Relaxed crystal structures

CaZrF6 (C2/c), no spin, relaxed in r2SCAN:
{"group": "C2/c", "cell": {"a": 10.467, "b": 7.512, "c": 10.295, "beta": 90.19}, "sites": [["Ca", "8f", 0.251, 0.9796, 0.4831], ["Zr", "4e", 0, 0.2801, 0.25], ["Zr", "4e", 0, 0.7793, 0.25], ["F", "8f", 0.0766, 0.0295, 0.3385], ["F", "8f", 0.5941, 0.0296, 0.182], ["F", "8f", 0.1072, 0.3495, 0.4048], ["F", "8f", 0.1158, 0.7148, 0.4004], ["F", "8f", 0.1496, 0.2137, 0.1351], ["F", "8f", 0.1414, 0.8491, 0.127]]}

CaZrF6 (P42/m), no spin, relaxed in r2SCAN:
{"group": "P4_2/m", "cell": {"a": 5.192, "c": 7.58}, "sites": [["Ca", "2b", 0.5, 0.5, 0], ["Zr", "2e", 0, 0, 0.25], ["F", "4j", 0.1833, 0.1455, 0], ["F", "8k", 0.2962, 0.2317, 0.3168]]}

CaZrF6 (P42/m), relaxed in r2SCAN:
{"group": "P4_2/m", "cell": {"a": 5.191, "c": 7.578}, "sites": [["Ca", "2b", 0.5, 0.5, 0], ["Zr", "2e", 0, 0, 0.25], ["F", "4j", 0.1835, 0.1452, 0], ["F", "8k", 0.2967, 0.2313, 0.3167]]}

CaZrF6 (P42/m), relaxed in PBEsol:
{"group": "P4_2/m", "cell": {"a": 5.211, "c": 7.548}, "sites": [["Ca", "2b", 0.5, 0.5, 0], ["Zr", "2e", 0, 0, 0.25], ["F", "4j", 0.1729, 0.1555, 0], ["F", "8k", 0.279, 0.249, 0.317]]}

CaZrF6 (P21/m), no spin, relaxed in r2SCAN:
{"group": "P2_1/m", "cell": {"a": 5.973, "b": 6.742, "c": 4.776, "beta": 86.93}, "sites": [["Ca", "2e", 0.8656, 0.25, 0.4658], ["Zr", "2e", 0.3671, 0.25, 0.0406], ["F", "2e", 0.514, 0.25, 0.6522], ["F", "2e", 0.0716, 0.25, 0.862], ["F", "4f", 0.1854, 0.0657, 0.323], ["F", "4f", 0.642, 0.0675, 0.1451]]}

CaZrF6 (P21/m), relaxed in r2SCAN:
{"group": "P2_1/m", "cell": {"a": 5.975, "b": 6.742, "c": 4.775, "beta": 86.93}, "sites": [["Ca", "2e", 0.8656, 0.25, 0.4657], ["Zr", "2e", 0.3671, 0.25, 0.0407], ["F", "2e", 0.514, 0.25, 0.652], ["F", "2e", 0.0716, 0.25, 0.862], ["F", "4f", 0.1854, 0.0657, 0.3231], ["F", "4f", 0.642, 0.0675, 0.1451]]}

CaZrF6 (P-1), relaxed in r2SCAN:
{"group": "P-1", "cell": {"a": 5.136, "b": 5.977, "c": 6.899, "alpha": 109.11, "beta": 91.03, "gamma": 90.06}, "sites": [["Ca", "2i", 0.0388, 0.2565, 0.2485], ["Zr", "2i", 0.4821, 0.7506, 0.2502], ["F", "2i", 0.1771, 0.663, 0.4011], ["F", "2i", 0.2117, 0.0473, 0.7556], ["F", "2i", 0.2399, 0.8659, 0.0614], ["F", "2i", 0.3094, 0.5063, 0.6969], ["F", "2i", 0.3105, 0.4106, 0.0469], ["F", "2i", 0.3572, 0.1102, 0.4234]]}
